Relaxed surfaces of Cr5B6 (Cmmm)

Miller indices refer to the conventional cell with roughly a = 2.9 Å, b = 20.8 Å, c = 2.9 Å. A slab's termination, or an adsorbate's site, needn't be the most stable one. Unless it was free, the lattice is the bulk crystal's, which may come from another functional.

A (131) slab (72 B and 60 Cr atoms), relaxed in r2SCAN:
132
Lattice="8.2907 0 0 -1.0126 10.8001 0 0 0 25.1467" pbc="T T F"
B 1.003 2.126 7.168
B 5.149 2.126 7.168
B 0.014 6.122 7.311
B 4.159 6.122 7.311
B 1.022 9.983 7.342
B 5.167 9.983 7.342
B 2.081 0.843 7.547
B 6.227 0.843 7.547
Cr 3.112 2.65 7.479
Cr 7.257 2.65 7.479
Cr 2.067 6.644 7.587
Cr 6.213 6.644 7.587
Cr 0.038 0.04 7.693
Cr 4.184 0.04 7.693
Cr 1.042 4.195 7.842
Cr 5.187 4.195 7.842
B 3.129 4.809 7.777
B 7.274 4.809 7.777
B 2.12 8.834 7.876
B 6.265 8.834 7.876
Cr 0.052 8.211 7.955
Cr 4.197 8.211 7.955
B 3.07 1.386 9.085
B 7.216 1.386 9.085
Cr 1.036 1.999 9.332
Cr 5.182 1.999 9.332
B 2.099 5.416 9.27
B 6.245 5.416 9.27
B 3.108 9.385 9.309
B 7.253 9.385 9.309
Cr -0.007 6.027 9.484
Cr 4.138 6.027 9.484
Cr 1.052 10.22 9.608
Cr 5.198 10.22 9.608
Cr 3.114 3.565 9.739
Cr 7.26 3.565 9.739
B -0.017 0.218 9.835
B 4.128 0.218 9.835
Cr 2.082 7.604 9.868
Cr 6.227 7.604 9.868
B 1.04 4.158 9.956
B 5.185 4.158 9.956
B 0.004 8.184 10.05
B 4.149 8.184 10.05
B 1.007 0.827 11.108
B 5.152 0.827 11.108
B -0.007 4.832 11.239
B 4.139 4.832 11.239
Cr 3.081 1.403 11.27
Cr 7.227 1.403 11.27
B 1.032 8.787 11.328
B 5.177 8.787 11.328
Cr 2.068 5.427 11.412
Cr 6.213 5.427 11.412
Cr 3.105 9.602 11.577
Cr 7.251 9.602 11.577
Cr 1.005 2.97 11.758
Cr 5.15 2.97 11.758
B 1.031 10.422 11.828
B 5.176 10.422 11.828
B 3.082 3.565 11.931
B 7.227 3.565 11.931
Cr -0.008 7.002 11.887
Cr 4.137 7.002 11.887
B 2.065 7.57 12.041
B 6.21 7.57 12.041
B 3.061 0.247 13.106
B 7.207 0.247 13.106
B 2.044 4.252 13.216
B 6.19 4.252 13.216
Cr 0.989 0.815 13.259
Cr 5.134 0.815 13.259
B 3.083 8.195 13.319
B 7.228 8.195 13.319
Cr -0.024 4.847 13.389
Cr 4.121 4.847 13.389
Cr 1.008 9.015 13.569
Cr 5.154 9.015 13.569
Cr 3.059 2.39 13.735
Cr 7.204 2.39 13.735
B 3.082 9.83 13.819
B 7.227 9.83 13.819
B 0.988 2.985 13.907
B 5.133 2.985 13.907
Cr 2.045 6.414 13.877
Cr 6.19 6.414 13.877
B -0.026 6.99 14.038
B 4.119 6.99 14.038
B -0.035 10.433 15.097
B 4.11 10.433 15.097
B -0.059 3.659 15.19
B 4.087 3.659 15.19
Cr 3.044 0.213 15.279
Cr 7.19 0.213 15.279
B 0.998 7.599 15.312
B 5.144 7.599 15.312
Cr 2.012 4.252 15.407
Cr 6.157 4.252 15.407
Cr 3.062 8.398 15.538
Cr 7.207 8.398 15.538
Cr 0.988 1.79 15.663
Cr 5.133 1.79 15.663
Cr -0.055 5.818 15.815
Cr 4.09 5.818 15.815
B 1.006 9.232 15.838
B 5.151 9.232 15.838
B 3.027 2.401 15.877
B 7.172 2.401 15.877
B 2.056 6.431 16.062
B 6.202 6.431 16.062
Cr -0.083 10.406 17.192
Cr 4.062 10.406 17.192
Cr -0.061 3.622 17.305
Cr 4.084 3.622 17.305
B 1.994 9.784 17.27
B 6.139 9.784 17.27
B 1.998 3.008 17.369
B 6.143 3.008 17.369
Cr 0.943 7.777 17.454
Cr 5.088 7.777 17.454
Cr 3.059 1.173 17.56
Cr 7.205 1.173 17.56
B 3.045 6.974 17.599
B 7.19 6.974 17.599
Cr 2.014 5.167 17.667
Cr 6.16 5.167 17.667
B 0.967 1.695 17.836
B 5.113 1.695 17.836
B 3.092 8.634 17.805
B 7.237 8.634 17.805
B -0.022 5.691 17.979
B 4.123 5.691 17.979

A (111) slab (72 B and 60 Cr atoms), relaxed in r2SCAN:
132
Lattice="8.2907 0 0 -3.1011 10.3947 0 0 0 26.2926" pbc="T T F"
B 3.081 1.768 7.133
B 7.226 1.768 7.133
Cr 1.024 2.377 7.361
Cr 5.169 2.377 7.361
B 0.993 4.522 7.424
B 5.138 4.522 7.424
Cr -1.082 3.881 7.509
Cr 3.063 3.881 7.509
B 0 0.595 7.782
B 4.145 0.595 7.782
B 0.996 9.326 7.898
B 5.141 9.326 7.898
Cr -1.005 10.253 8.044
Cr 3.14 10.253 8.044
B -0.022 5.548 8.37
B 4.123 5.548 8.37
B -2.061 8.272 8.634
B 2.085 8.272 8.634
Cr 2.042 6.025 8.676
Cr 6.187 6.025 8.676
Cr 0.018 7.712 8.821
Cr 4.164 7.712 8.821
B 0.97 1.428 9.188
B 5.115 1.428 9.188
Cr 3.079 2.102 9.3
Cr 7.224 2.102 9.3
Cr 1.006 3.681 9.467
Cr 5.152 3.681 9.467
B -1.039 4.351 9.524
B 3.107 4.351 9.524
B -1.08 9.118 9.924
B 3.065 9.118 9.924
B 2.036 0.427 10.134
B 6.181 0.427 10.134
Cr 1.007 10 10.076
Cr 5.153 10 10.076
B 2.045 5.242 10.635
B 6.19 5.242 10.635
Cr -0.021 5.846 10.682
Cr 4.125 5.846 10.682
Cr -2.1 7.488 10.824
Cr 2.045 7.488 10.824
B -0.03 8.085 10.878
B 4.115 8.085 10.878
B 3.059 1.273 11.275
B 7.205 1.273 11.275
Cr 0.99 1.877 11.321
Cr 5.135 1.877 11.321
Cr 3.073 3.504 11.496
Cr 7.219 3.504 11.496
B 1.007 4.125 11.577
B 5.152 4.125 11.577
B 0.997 8.922 12.021
B 5.142 8.922 12.021
Cr -1.074 9.77 12.115
Cr 3.071 9.77 12.115
B -0.045 0.229 12.204
B 4.1 0.229 12.204
B -0.045 5.036 12.682
B 4.1 5.036 12.682
Cr 2.036 5.65 12.741
Cr 6.181 5.65 12.741
Cr -0.04 7.285 12.903
Cr 4.105 7.285 12.903
B -2.115 7.867 12.953
B 2.03 7.867 12.953
B 0.977 1.081 13.34
B 5.122 1.081 13.34
Cr 3.046 1.663 13.39
Cr 7.192 1.663 13.39
Cr 0.971 3.299 13.551
Cr 5.116 3.299 13.551
B -1.094 3.913 13.611
B 3.051 3.913 13.611
B -1.094 8.72 14.089
B 3.052 8.72 14.089
Cr 0.98 9.573 14.178
Cr 5.125 9.573 14.178
B 2.01 0.026 14.272
B 6.155 0.026 14.272
B 1.999 4.824 14.716
B 6.145 4.824 14.716
Cr -0.067 5.444 14.797
Cr 4.078 5.444 14.797
Cr 2.017 7.071 14.972
Cr 6.162 7.071 14.972
B -0.053 7.675 15.018
B 4.092 7.675 15.018
B 3.037 0.864 15.415
B 7.182 0.864 15.415
Cr 0.961 1.461 15.469
Cr 5.106 1.461 15.469
Cr 3.027 3.102 15.611
Cr 7.172 3.102 15.611
B 0.961 3.706 15.658
B 5.107 3.706 15.658
B 0.97 8.521 16.159
B 5.116 8.521 16.159
Cr -1.102 9.343 16.217
Cr 3.043 9.343 16.217
B 0.985 10.225 16.368
B 5.131 10.225 16.368
B -0.1 4.597 16.768
B 4.045 4.597 16.768
Cr 2 5.267 16.826
Cr 6.145 5.267 16.826
Cr -0.072 6.847 16.993
Cr 4.073 6.847 16.993
B -2.109 7.521 17.104
B 2.037 7.521 17.104
Cr 2.988 1.237 17.471
Cr 7.133 1.237 17.471
Cr 0.965 2.923 17.616
Cr 5.11 2.923 17.616
B 0.922 0.676 17.659
B 5.067 0.676 17.659
B 3.029 3.401 17.923
B 7.174 3.401 17.923
Cr 0.91 9.09 18.249
Cr 5.055 9.09 18.249
B -1.091 10.017 18.394
B 3.055 10.017 18.394
B -1.139 8.353 18.51
B 3.006 8.353 18.51
Cr -0.057 5.068 18.783
Cr 4.089 5.068 18.783
B 2.014 4.426 18.868
B 6.159 4.426 18.868
Cr 1.983 6.571 18.932
Cr 6.128 6.571 18.932
B -0.075 7.18 19.159
B 4.071 7.18 19.159

A (151) slab (72 B and 60 Cr atoms), relaxed in r2SCAN with the first 48 atoms held:
132
Lattice="8.2907 0 0 1.0758 11.5683 0 0 0 25.0907" pbc="T T F"
B 1.06 11.406 10.538
B 5.205 11.406 10.538
B 2.073 5.079 10.846
B 6.218 5.079 10.846
Cr 3.101 3.162 11.045
Cr 7.246 3.162 11.045
Cr 4.145 5.622 11.118
Cr 8.291 5.622 11.118
B 1.028 3.704 11.316
B 5.174 3.704 11.316
B 3.117 8.946 11.624
B 7.262 8.946 11.624
B 1.013 0.227 11.892
B 5.158 0.227 11.892
Cr 2.073 7.096 11.856
Cr 6.218 7.096 11.856
Cr 1.044 9.712 12.008
Cr 5.19 9.712 12.008
B 4.145 7.628 12.123
B 8.291 7.628 12.123
Cr 3.085 0.759 12.159
Cr 7.231 0.759 12.159
B 3.117 10.477 12.391
B 7.262 10.477 12.391
B 4.13 4.151 12.699
B 8.275 4.151 12.699
Cr 1.013 2.233 12.898
Cr 5.158 2.233 12.898
Cr 2.057 4.693 12.971
Cr 6.202 4.693 12.971
B 3.085 2.776 13.17
B 7.231 2.776 13.17
B 1.028 8.018 13.477
B 5.174 8.018 13.477
Cr 4.13 6.167 13.71
Cr 8.275 6.167 13.71
B 4.145 10.867 13.746
B 8.291 10.867 13.746
Cr 3.101 8.783 13.861
Cr 7.246 8.783 13.861
B 2.057 6.7 13.976
B 6.202 6.7 13.976
Cr 2.073 11.399 14.012
Cr 6.218 11.399 14.012
B 1.028 9.549 14.245
B 5.174 9.549 14.245
B 2.041 3.222 14.552
B 6.186 3.222 14.552
B 2.063 7.063 7.201
B 6.209 7.063 7.201
Cr 3.083 5.034 7.388
Cr 7.228 5.034 7.388
B 1.069 5.695 7.584
B 5.214 5.695 7.584
Cr 4.13 7.487 7.574
Cr 8.275 7.487 7.574
B 3.105 10.803 7.904
B 7.25 10.803 7.904
B 0.991 2.13 8.187
B 5.137 2.13 8.187
Cr 2.13 8.97 8.207
Cr 6.275 8.97 8.207
B 4.205 9.584 8.233
B 8.351 9.584 8.233
Cr 0.036 0.027 8.398
Cr 4.181 0.027 8.398
B 2.08 0.83 8.392
B 6.225 0.83 8.392
Cr 3.117 2.615 8.579
Cr 7.263 2.615 8.579
B 4.178 6.008 9.026
B 8.323 6.008 9.026
Cr 1.056 4.083 9.122
Cr 5.201 4.083 9.122
Cr 2.092 6.562 9.332
Cr 6.237 6.562 9.332
B 3.117 4.639 9.476
B 7.263 4.639 9.476
B 1.044 9.891 9.739
B 5.189 9.891 9.739
B 3.069 1.128 10.001
B 7.215 1.128 10.001
Cr 4.167 8.046 9.997
Cr 8.313 8.046 9.997
Cr 3.138 10.66 10.178
Cr 7.283 10.66 10.178
Cr 1.03 1.677 10.324
Cr 5.175 1.677 10.324
B 2.091 8.582 10.26
B 6.236 8.582 10.26
Cr 3.085 1.306 14.695
Cr 7.231 1.306 14.695
Cr 4.108 3.773 14.854
Cr 8.254 3.773 14.854
B 0.979 1.872 14.996
B 5.124 1.872 14.996
B 3.074 7.075 15.331
B 7.22 7.075 15.331
Cr 2.029 5.237 15.524
Cr 6.175 5.237 15.524
B 2.068 9.897 15.618
B 6.214 9.897 15.618
Cr 0.988 7.803 15.673
Cr 5.134 7.803 15.673
B 4.14 5.795 15.868
B 8.285 5.795 15.868
Cr 4.157 10.454 15.952
Cr 8.303 10.454 15.952
B 3.088 8.596 16.126
B 7.234 8.596 16.126
Cr 1.048 0.396 16.425
Cr 5.193 0.396 16.425
B 4.107 2.208 16.591
B 8.253 2.208 16.591
Cr 2.043 2.815 16.624
Cr 6.189 2.815 16.624
B 3.088 0.842 16.841
B 7.233 0.842 16.841
Cr 4.109 4.279 17.234
Cr 8.255 4.279 17.234
B 0.988 6.061 17.487
B 5.133 6.061 17.487
Cr 3.038 6.876 17.459
Cr 7.183 6.876 17.459
B 4.137 8.846 17.481
B 8.282 8.846 17.481
B 2.071 4.742 17.63
B 6.216 4.742 17.63
Cr 2.024 9.53 17.735
Cr 6.169 9.53 17.735
B 1.007 7.646 17.971
B 5.152 7.646 17.971

A (170) slab (60 B and 50 Cr atoms), relaxed in r2SCAN:
110
Lattice="5.84 0 0 -2.92 14.5955 0 0 0 24.3814" pbc="T T F"
B 1.474 3.262 7.293
B 4.394 3.262 7.293
B -1.471 11.841 7.58
B 1.449 11.841 7.58
Cr -1.48 14.03 7.699
Cr 1.44 14.03 7.699
Cr 0.026 1.762 7.756
Cr 2.946 1.762 7.756
B -0.014 8.114 7.881
B 2.906 8.114 7.881
B -0.008 12.503 7.97
B 2.912 12.503 7.97
B -1.471 8.778 8.179
B 1.449 8.778 8.179
Cr -0.006 10.342 8.202
Cr 2.914 10.342 8.202
Cr 0.026 4.298 8.331
Cr 2.946 4.298 8.331
Cr 1.441 6.624 8.408
Cr 4.361 6.624 8.408
B 1.473 2.897 8.974
B 4.393 2.897 8.974
B 1.471 1.115 9.228
B 4.391 1.115 9.228
B -1.465 9.888 9.679
B 1.455 9.888 9.679
Cr -1.459 12.047 9.752
Cr 1.461 12.047 9.752
Cr -0.002 14.219 9.847
Cr 2.918 14.219 9.847
B -0.009 5.995 9.857
B 2.911 5.995 9.857
Cr -0.001 8.29 10.172
Cr 2.919 8.29 10.172
Cr 0.006 2.279 10.395
Cr 2.926 2.279 10.395
B -0.001 10.586 10.357
B 2.919 10.586 10.357
Cr 1.453 4.523 10.479
Cr 4.373 4.523 10.479
B 1.453 6.667 10.534
B 4.373 6.667 10.534
B 1.463 0.813 10.978
B 4.383 0.813 10.978
B -1.463 13.667 11.314
B 1.457 13.667 11.314
B -1.463 7.868 11.76
B 1.457 7.868 11.76
Cr -1.464 10.002 11.83
Cr 1.456 10.002 11.83
B 0.005 3.916 11.941
B 2.925 3.916 11.941
Cr -0.006 12.207 11.909
Cr 2.914 12.207 11.909
Cr 0 6.228 12.191
Cr 2.92 6.228 12.191
B -0.005 8.54 12.44
B 2.915 8.54 12.44
Cr 0.006 0.249 12.472
Cr 2.926 0.249 12.472
Cr 1.464 2.454 12.551
Cr 4.384 2.454 12.551
B 1.463 4.588 12.621
B 4.383 4.588 12.621
B -1.457 13.384 13.067
B 1.463 13.384 13.067
B -1.463 11.643 13.403
B 1.457 11.643 13.403
B 1.467 5.789 13.847
B 4.387 5.789 13.847
Cr -1.453 7.933 13.902
Cr 1.467 7.933 13.902
B 0.001 1.87 14.025
B 2.921 1.87 14.025
Cr -0.006 10.178 13.986
Cr 2.914 10.178 13.986
Cr 0.001 4.166 14.209
Cr 2.921 4.166 14.209
B 0.009 6.461 14.525
B 2.929 6.461 14.525
Cr 0.002 12.833 14.534
Cr 2.922 12.833 14.534
Cr 1.459 0.409 14.63
Cr 4.379 0.409 14.63
B 1.465 2.568 14.703
B 4.385 2.568 14.703
B -1.471 11.341 15.154
B 1.449 11.341 15.154
B -1.473 9.559 15.408
B 1.447 9.559 15.408
Cr 1.479 5.832 15.973
Cr 4.399 5.832 15.973
Cr -0.026 8.158 16.05
Cr 2.894 8.158 16.05
Cr 0.006 2.114 16.179
Cr 2.926 2.114 16.179
B 1.471 3.678 16.202
B 4.391 3.678 16.202
B 0.008 14.548 16.411
B 2.928 14.548 16.411
B 0.014 4.342 16.501
B 2.934 4.342 16.501
Cr -0.026 10.694 16.626
Cr 2.894 10.694 16.626
Cr -1.44 13.022 16.682
Cr 1.48 13.022 16.682
B 1.471 0.616 16.801
B 4.391 0.616 16.801
B -1.474 9.194 17.088
B 1.446 9.194 17.088
